Relaxed structures: amorphous Hf73Nb17La10 oxide

A learned potential made each cell by melting and quenching, and DFT then relaxed it at 0 K.

A cell of the glass, with its volume free (Hf24La3Nb5O65), relaxed in r2SCAN+rVV10:
97
Lattice="10.7076 0 0 0 10.7076 0 0 0 10.7076" pbc="T T T"
O 0.297 0.194 0.102
O 5.689 2.668 0.156
O 1.12 2.707 0.37
O 3.23 6.847 0.444
O 7.501 0.621 0.537
O 6.297 7.926 0.536
O 0.55 7.607 0.595
O 5.034 10.083 0.638
O 4.106 4.556 0.804
Hf 10.349 4.061 0.973
O 8.576 9.025 1.105
O 3.526 1.608 1.2
O 8.476 3.345 1.256
Hf 4.995 6.504 1.322
Hf 9.543 7.284 1.364
Hf 2.297 8.312 1.557
Hf 6.645 9.678 1.718
Hf 1.06 1.157 1.812
Nb 4.456 3.08 1.87
O 2.222 10.178 2.084
O 10.062 0.501 2.442
O 10.017 5.511 2.418
O 4.096 7.963 2.637
O 0.381 3.071 2.702
O 5.618 5.585 2.987
O 1.399 7.369 3.106
O 5.771 0.111 3.184
O 5.838 2.936 3.169
O 9.561 7.954 3.326
O 6.648 8.185 3.31
O 3.294 3.349 3.396
La 8.003 4.247 3.476
O 1.529 1.074 3.901
La 3.566 10.39 4.031
O 8.345 2.088 4.098
Nb 0.068 6.532 4.15
O 8.281 10.141 4.253
Hf 9.896 0.715 4.38
Hf 5.09 7.13 4.395
Hf 1.446 2.989 4.515
Hf 6.865 0.859 4.703
O 0.987 4.946 4.695
Hf 8.053 8.105 4.787
Hf 4.747 3.726 4.929
O 8.969 6.164 4.852
O 4.035 5.592 5.163
O 6.68 4.294 5.399
O 3.89 8.413 5.435
O 0.016 9.968 5.542
O 5.282 1.842 5.554
O 10.632 2.291 5.673
O 6.588 6.947 5.7
O 0.614 7.343 5.81
O 2.933 3.078 6.01
O 6.261 10.086 6.059
O 3.429 0.194 6.282
O 8.397 1.057 6.523
La 2.289 5.674 6.647
O 8.674 8.773 6.695
Nb 10.609 8.788 6.944
O 5.052 3.833 7.228
O 8.716 4.23 7.219
Nb 6.872 4.964 7.164
Hf 4.151 1.746 7.267
Hf 3.77 9.114 7.313
Hf 9.774 2.412 7.53
O 1.685 9.407 7.467
Hf 7.365 10.393 7.645
O 0.5 4.199 7.749
O 3.012 7.407 8.021
O 5.52 6.065 8.118
O 7.938 6.439 8.257
O 0.203 6.997 8.34
O 0.866 1.691 8.387
O 5.488 8.678 8.393
O 5.859 0.987 8.453
O 10.232 9.756 8.648
O 3.446 0.16 8.797
Hf 9.693 5.414 8.797
O 6.87 3.829 8.879
O 8.624 1.162 9.01
O 2.912 5.07 8.955
Hf 1.408 10.498 9.149
O 3.596 2.633 9.158
Hf 1.63 3.434 9.284
Nb 6.567 7.436 9.301
O 7.79 9.082 9.265
Hf 4.871 4.391 9.35
O 9.562 3.435 9.626
Hf 1.867 6.929 9.635
Hf 4.715 0.886 10.232
O 0.734 5.141 10.235
O 2.195 8.944 10.18
Hf 7.711 2.54 10.295
O 5.986 5.779 10.407
Hf 9.109 10.31 10.37
O 9.005 5.937 10.69

A cell of the glass, with its volume free (Hf24La4Nb6O69), relaxed in r2SCAN+rVV10:
103
Lattice="10.9782 0 0 0 10.9782 0 0 0 10.9782" pbc="T T T"
O 3.785 0.862 0.029
O 2.488 8.861 0.028
Hf 0.519 9.597 0.059
O 10.625 2.838 0.408
La 9.889 6.39 0.444
Hf 5.336 10.602 0.365
O 7.791 2.384 0.496
O 7.345 10.633 0.536
O 1.159 5.46 0.605
Nb 8.821 0.787 0.801
O 6.153 5.77 0.807
Nb 2.393 7.019 0.937
O 2.8 3.051 0.956
O 0.52 7.845 1.094
O 1.261 0.128 1.203
Hf 4.789 4.366 1.189
O 5.054 8.791 1.243
O 9.932 10.133 1.431
Hf 0.926 3.723 1.669
Hf 2.905 1.065 1.923
O 3.424 5.565 1.897
Hf 6.608 7.593 1.857
O 8.517 6.883 2.307
O 4.587 10.976 2.277
O 9.425 1.382 2.544
O 10.281 4.712 2.638
O 5.647 3.569 2.727
O 2.649 7.838 2.701
Hf 0.068 0.073 2.928
O 1.162 1.957 2.948
O 7.354 9.14 2.919
La 8.192 3.41 2.995
Hf 4.202 9.146 3.15
O 5.31 7.349 3.403
O 2.261 10.297 3.513
O 3.568 2.055 3.593
O 1.594 4.37 3.575
O 10.765 9.101 3.747
O 6.815 1.119 3.766
Hf 8.863 8.243 3.831
La 3.48 5.908 4.284
Nb 10.9 5.096 4.533
Hf 5.305 2.435 4.553
O 1.119 6.714 4.703
Hf 1.563 8.707 4.68
O 5.437 9.712 4.688
Hf 2.057 2.663 4.836
O 9.571 6.5 4.822
O 10.856 0.736 4.874
O 8.725 10.103 4.872
O 6.933 3.515 4.978
O 9.553 3.72 5.008
O 3.522 8.239 5.139
Nb 6.94 10.777 5.052
O 7.507 7.815 5.414
O 3.916 3.555 5.589
O 5.456 5.969 5.853
O 5.579 1.026 6.032
O 0.948 4.178 5.987
Hf 5.483 7.982 6.022
O 2.166 1.235 6.089
Nb 9.949 0.006 6.279
O 8.329 1.056 6.332
O 0.901 9.595 6.425
Hf 8.106 3.223 6.58
O 2.986 5.774 6.621
Hf 8.74 6.86 6.745
O 6.508 9.776 7.007
O 8.316 5.064 7.116
Hf 4.615 4.795 7.247
O 10.69 6.628 7.318
O 9.446 9.222 7.278
O 6.259 3.257 7.626
O 10.782 1 7.652
Hf 1.969 0.418 7.844
Hf 1.409 5.339 7.752
O 4.794 7.56 7.848
O 3.463 9.978 7.761
Hf 5.185 0.114 7.886
Hf 0.249 8.453 8.079
O 3.76 1.505 8.268
O 7.611 7.329 8.389
O 8.696 2.651 8.556
O 3.014 4.22 8.636
O 1.836 7.263 8.575
O 0.199 4.199 8.886
O 5.571 5.291 9.001
O 1.154 9.95 9.114
Hf 3.546 8.313 9.163
La 7.947 9.538 9.229
O 6.408 0.92 9.331
O 1.495 1.699 9.436
Hf 10.565 2.421 9.389
Hf 6.928 2.877 9.533
O 5.223 9.613 9.6
Hf 3.245 2.607 9.843
Nb 6.873 6.236 9.832
O 10.145 8.386 9.839
O 8.113 4.932 10.115
O 9.719 0.45 10.161
O 5.131 3.23 10.529
O 3.694 6.759 10.55
O 7.434 7.824 10.891

A cell of the glass, with its volume free (Hf24La3Nb5O65), relaxed in r2SCAN+rVV10:
97
Lattice="10.9865 0 0 0 10.9865 0 0 0 10.9865" pbc="T T T"
Hf 7.119 7.215 0.096
O 6.113 5.504 0.154
Nb 8.453 2.097 0.328
Hf 10.305 6.31 0.624
O 8.353 0.195 0.698
O 0.811 10.521 0.729
O 1.435 6.665 0.838
O 3.718 8.67 0.79
O 1.601 2.912 0.853
O 6.932 2.703 1.071
Hf 1.645 8.618 1.068
Nb 5.423 4.114 1.268
Hf 1.94 4.804 1.427
O 6.603 9.076 1.433
Hf 0.47 1.327 1.54
O 9.759 2.666 1.462
O 3.905 5.101 1.743
O 8.451 6.925 1.696
O 10.969 5.192 2.167
Hf 4.765 8.901 2.5
La 8.976 9.408 2.484
O 0.116 8.59 2.629
O 4.756 2.811 2.735
O 6.613 4.594 2.749
O 9.996 0.545 2.838
O 1.98 1.094 2.821
O 2.713 8.419 2.999
O 5.486 7.191 3.127
O 1.934 4.032 3.362
Hf 7.547 6.312 3.541
Hf 3.045 2.373 3.807
Hf 0.028 4.745 4.101
O 4.737 10.057 4.071
O 9.169 5.456 4.239
O 7.687 2.109 4.342
O 7.897 8.135 4.307
Nb 9.32 1.247 4.445
Hf 5.992 3.348 4.355
Hf 1.192 8.784 4.397
O 10.666 2.695 4.561
O 1.135 6.548 4.594
La 3.882 6.599 4.76
O 4.127 4.292 5.03
O 8.83 10.462 5.005
O 0.591 10.605 5.006
O 4.66 1.806 5.091
O 6.456 5.517 5.099
O 2.295 2.326 5.732
O 2.807 8.639 5.666
O 5.474 8.092 6.115
O 10.896 8.344 6.076
Hf 4.462 9.815 6.081
O 0.358 4.607 6.158
Hf 7.443 8.862 6.155
O 6.205 3.335 6.409
O 9.67 1.365 6.467
O 6.377 10.549 6.486
Hf 0.486 2.522 6.564
Hf 0.69 6.529 6.612
Hf 4.041 3.05 6.658
Hf 10.528 10.344 6.699
Hf 6.793 5.434 7.016
O 2.525 6.233 7.259
La 7.314 1.556 7.409
O 8.362 4.384 7.363
O 7.743 7.202 7.429
O 8.727 9.621 7.564
O 0.831 0.748 7.675
O 4.99 4.897 7.931
O 4.879 1.768 7.989
O 2.565 3.54 8.078
O 3.987 10.107 8.078
O 10.451 6.425 8.194
O 10.915 3.31 8.335
O 10.945 9.508 8.553
Nb 3.366 5.426 8.755
Hf 9.534 4.634 8.944
Hf 9.504 8.136 8.916
O 3.839 6.993 9.479
O 6.701 0.943 9.615
Hf 1.038 10.86 9.592
O 8.493 3.042 9.679
Hf 4.008 8.981 9.722
O 2.63 1.292 9.76
Nb 4.571 1.369 9.779
Hf 1.33 3.072 9.793
O 5.975 8.438 9.914
O 2.055 9.188 10.028
O 8.67 6.242 10.103
O 2.557 4.704 10.32
O 8.301 8.855 10.339
O 0.016 1.495 10.375
O 10.913 4.698 10.506
O 10.643 8.039 10.749
Hf 6.86 10.213 10.684
O 4.723 2.921 10.751
O 4.803 10.735 10.781

A cell of the glass, with its volume free (Hf24La4Nb6O69), relaxed in r2SCAN+rVV10:
103
Lattice="10.9536 0 0 0 10.9536 0 0 0 10.9536" pbc="T T T"
O 0.341 10.844 0.147
O 9.26 2.16 0.278
O 10.81 5.853 0.473
O 2.445 5.203 0.718
O 5.506 4.75 0.789
O 7.948 10.7 0.783
O 0.65 3.279 0.903
Hf 9.705 4.136 1.015
O 2.933 10.015 1.032
Nb 4.954 2.843 1.221
O 1.122 7.779 1.151
Hf 9.908 0.54 1.332
O 8.412 5.97 1.264
O 5.64 1.01 1.425
O 3.137 2.75 1.506
Hf 4.055 6.364 1.464
Hf 10.094 7.473 1.459
O 5.947 6.962 2.006
Hf 6.941 5.086 2.417
Hf 1.762 9.234 2.444
O 10.584 9.446 2.443
O 8.249 3.566 2.522
Hf 1.665 4.219 2.529
O 0.422 1.056 2.656
O 3.334 7.81 2.691
Hf 7.02 10.91 2.825
O 5.539 3.436 2.89
O 10.623 4.516 2.884
O 8.808 0.997 2.984
O 3.486 5.206 3.039
O 8.007 9.204 3.092
O 9.775 7.068 3.411
O 5.346 9.957 3.495
O 2.065 2.766 3.916
O 2.431 10.708 3.883
Nb 1.055 1.204 4.347
O 1.434 5.445 4.266
O 7.119 5.675 4.281
La 6.341 7.898 4.348
O 1.354 8.276 4.316
Hf 8.463 2.402 4.416
Hf 9.786 8.922 4.361
O 6.965 1.008 4.524
Hf 2.877 6.832 4.468
Hf 10.443 5.578 4.723
Nb 4.073 10.362 4.93
O 4.532 1.206 4.992
O 10.376 2.021 4.994
La 4.074 3.531 5.035
O 8.952 4.257 5.262
O 4.55 5.788 5.275
O 4.223 8.363 5.353
O 10.805 10.49 5.36
O 6.418 3.254 5.601
O 8.148 8.842 5.607
O 10.214 7.389 5.812
Hf 7.335 4.925 6.272
O 5.719 10.339 6.342
O 1.504 1.644 6.359
Hf 6.302 1.37 6.509
O 0.275 4.915 6.54
O 2.954 10.378 6.53
O 8.367 1.512 6.557
O 2.54 6.775 6.586
O 6.566 6.819 6.68
La 1.177 8.66 6.859
Hf 10.388 1.034 6.995
Hf 4.457 6.682 7.119
Hf 8.581 7.781 7.223
O 4.315 2.021 7.319
O 8.823 5.72 7.497
Nb 2.767 1.032 7.763
O 9.926 9.059 7.833
O 10.263 2.872 7.969
O 4.686 4.887 8.017
O 0.826 10.838 8.068
O 7.125 3.574 8.151
Nb 10.605 4.952 8.23
Hf 5.669 9.709 8.227
O 4.335 8.239 8.386
O 6.542 0.645 8.575
O 7.299 8.635 8.615
O 0.04 6.723 8.772
O 9.41 0.583 8.963
O 3.817 10.785 8.951
O 1.98 1.922 9.203
Hf 8.704 2.504 9.227
O 1.406 4.732 9.309
Nb 5.818 4.286 9.435
O 1.506 8.68 9.543
Hf 10.619 9.892 9.534
O 6.558 5.915 9.687
O 9.376 4.301 9.857
O 4.227 3.293 10.245
Hf 3.328 9.287 10.255
Hf 1.404 6.624 10.355
O 6.653 2.626 10.518
Hf 2.179 3.341 10.525
O 5.569 9.696 10.45
Hf 6.543 0.528 10.621
O 3.505 7.291 10.709
O 9.449 8.516 10.806
La 7.166 7.827 10.87

A cell of the glass, with its volume free (Hf24La2Nb6O66), relaxed in r2SCAN+rVV10:
98
Lattice="10.7132 0 0 0 10.7132 0 0 0 10.7132" pbc="T T T"
O 6.546 6.711 0.14
O 0.972 0.798 0.35
O 1.602 6.237 0.364
Nb 3.61 9.91 0.353
O 8.704 1.789 0.637
O 5.397 9.785 0.856
O 9.227 6.62 0.973
Nb 5.83 3.789 1.091
O 5.826 1.918 1.221
Hf 7.062 0.259 1.254
Hf 0.167 5.462 1.408
O 3.284 0.683 1.52
O 2.09 9.132 1.471
O 3.796 3.537 1.713
O 10.134 9.822 1.693
O 7.552 9.14 1.875
O 7.674 4.152 2.028
O 5.546 5.444 2.112
Hf 1.192 0.303 2.239
La 5.696 7.818 2.249
O 10.596 3.657 2.291
Hf 9.109 8.128 2.442
Hf 8.904 2.594 2.48
O 0.066 7.005 2.827
O 3.589 7.084 2.809
O 1.728 5.179 2.917
O 7.954 0.877 3.041
Hf 1.843 7.812 3.022
Hf 4.183 1.904 3.131
Hf 3.766 5.062 3.134
O 2.105 1.875 3.151
O 5.349 0.277 3.264
O 10.384 1.427 3.526
O 5.602 3.368 3.457
O 7.693 6.839 3.488
Hf 6.891 4.883 3.877
O 1.599 9.714 3.881
Hf 1.119 3.384 4.003
O 9.063 8.907 4.349
O 8.544 3.719 4.509
O 3.12 3.751 4.51
O 6.275 8.846 4.528
Hf 9.093 0.145 4.622
O 5.1 5.887 4.579
O 1.922 7.501 5.091
O 4.16 1.515 5.221
Hf 5.546 10.686 5.223
O 0.342 4.822 5.487
Nb 7.409 7.729 5.512
O 0.08 0.016 5.846
O 7.54 0.507 5.795
O 1.357 2.396 5.754
O 7.432 5.719 5.761
Nb 1.755 9.626 5.817
O 3.734 9.524 5.876
Hf 9.109 4.645 6.282
Nb 1.164 6.315 6.448
Hf 3.291 2.94 6.504
O 5.216 4.014 6.52
O 9.81 6.66 6.509
Hf 4.722 5.976 6.57
O 2.778 5.23 6.655
O 5.946 7.606 6.69
O 8.143 8.902 6.862
O 0.999 8.421 7.086
O 2.203 0.17 7.259
O 5.532 0.243 7.257
O 9.672 2.896 7.258
Hf 0.485 1.521 7.365
Hf 9.798 8.239 7.992
Hf 3.985 9.868 7.982
O 3.659 7.583 8.096
Hf 7.364 10.546 8.134
O 4.325 2.463 8.195
O 1.85 2.74 8.152
O 8.209 4.558 8.21
O 0.936 6.329 8.332
O 9.586 10.311 8.252
O 5.633 5.639 8.39
Hf 5.917 3.586 8.464
O 7.365 1.926 8.591
O 8.393 7.257 8.92
O 5.888 9.22 8.856
O 10.301 1.676 9.298
Nb 8.935 2.968 9.307
Hf 5.419 7.389 9.361
O 2.514 9.475 9.457
Hf 1.965 7.548 9.623
O 4.098 0.461 9.695
O 0.098 8.618 9.785
La 2.937 2.434 10.18
O 4.792 3.976 10.187
Hf 8.185 5.803 10.166
O 7.931 10.403 10.169
O 7.193 3.89 10.266
Hf 10.046 10.517 10.342
O 9.822 4.38 10.377
O 3.938 7.809 10.697

A cell of the glass, with its volume free (Hf24La4Nb6O69), relaxed in r2SCAN+rVV10:
103
Lattice="10.9166 0 0 0 10.9166 0 0 0 10.9166" pbc="T T T"
O 0.131 1.051 0.107
O 7.316 9.806 0.111
O 0.838 3.461 0.204
O 1.519 9.543 0.489
O 5.715 3.444 0.638
O 4.637 10.323 0.581
O 3.189 4.985 0.693
Hf 5.167 5.373 0.721
La 10.404 7.861 0.734
Hf 4.853 1.491 0.796
O 0.979 6.14 0.792
O 5.668 7.851 0.789
Hf 1.502 1.915 1.375
O 3.116 7.929 1.513
Nb 8.516 4.842 1.607
O 6.856 5.676 1.958
O 3.47 2.149 2.089
Hf 6.033 9.474 2.054
O 6.088 0.796 2.312
Hf 2.384 6.204 2.323
O 9.608 6.09 2.385
O 4.432 5.956 2.495
O 1.774 0.341 2.646
O 8.247 3.348 2.564
Hf 2.083 9.312 2.73
O 0.357 2.763 2.758
O 0.849 7.723 2.772
O 7.985 9.22 2.792
O 4.117 9.888 3.103
O 8.595 0.939 3.469
Hf 3.54 0.952 3.845
Hf 7.023 2.224 3.754
O 1.577 5.184 3.939
Hf 5.747 6.054 3.938
O 5.81 8.22 3.863
O 10.543 9.608 4.107
O 3.03 7.32 4.205
Nb 8.798 10.222 4.184
O 4.996 2.301 4.274
Hf 0.75 3.389 4.522
O 6.604 4.238 4.554
La 10.429 7.1 4.571
O 4.177 4.778 4.669
O 7.79 6.497 4.839
O 2.282 9.752 4.81
O 2.114 1.894 4.881
Hf 4.163 8.837 5.09
O 8.623 2.958 5.205
O 10.164 4.803 5.215
O 4.443 0.002 5.438
O 7.251 10.057 5.426
Hf 2.818 5.846 5.681
O 6.869 1.636 5.771
O 5.342 6.813 5.827
Hf 8.124 4.817 5.92
O 9.521 0.283 5.984
Hf 5.083 3.528 5.974
Hf 7.09 8.093 6.05
La 0.925 0.166 6.141
O 1.691 4.221 6.336
O 9.12 8.276 6.256
O 10.798 2.573 6.363
Nb 8.795 1.803 6.738
O 0.934 6.536 6.667
Hf 5.906 0.183 6.768
O 3.226 7.643 6.848
O 5.421 9.114 6.8
O 6.643 4.169 7.136
Nb 10.885 4.512 7.132
O 4.065 5.004 7.177
O 4.57 1.927 7.251
O 9.393 5.845 7.381
O 0.375 9.152 7.73
O 6.985 7.08 7.84
O 9.084 3.327 7.996
Hf 4.93 6.684 7.958
O 7.473 0.968 8.056
Nb 1.705 7.791 8.121
O 1.926 0.899 8.234
Hf 9.446 7.805 8.256
O 7.885 9.266 8.482
O 10.146 0.957 8.661
Nb 3.408 1.933 8.895
O 0.399 4.19 8.899
O 2.485 9.333 9.081
O 3.037 3.647 9.223
O 0.322 7 9.231
O 4.957 8.345 9.23
O 2.906 6.683 9.301
La 6.889 3.372 9.373
O 5.21 1.593 9.689
O 5.744 5.776 9.739
Hf 0.86 10.6 9.691
Hf 8.477 10.854 9.657
O 10.051 9.529 9.939
Hf 10.167 2.684 9.989
Hf 6.843 8.08 9.971
O 8.633 7.18 10.111
Hf 1.735 5.112 10.21
O 8.361 1.803 10.453
O 2.878 1.256 10.67
Hf 3.633 8.811 10.725
O 8.944 4.291 10.766
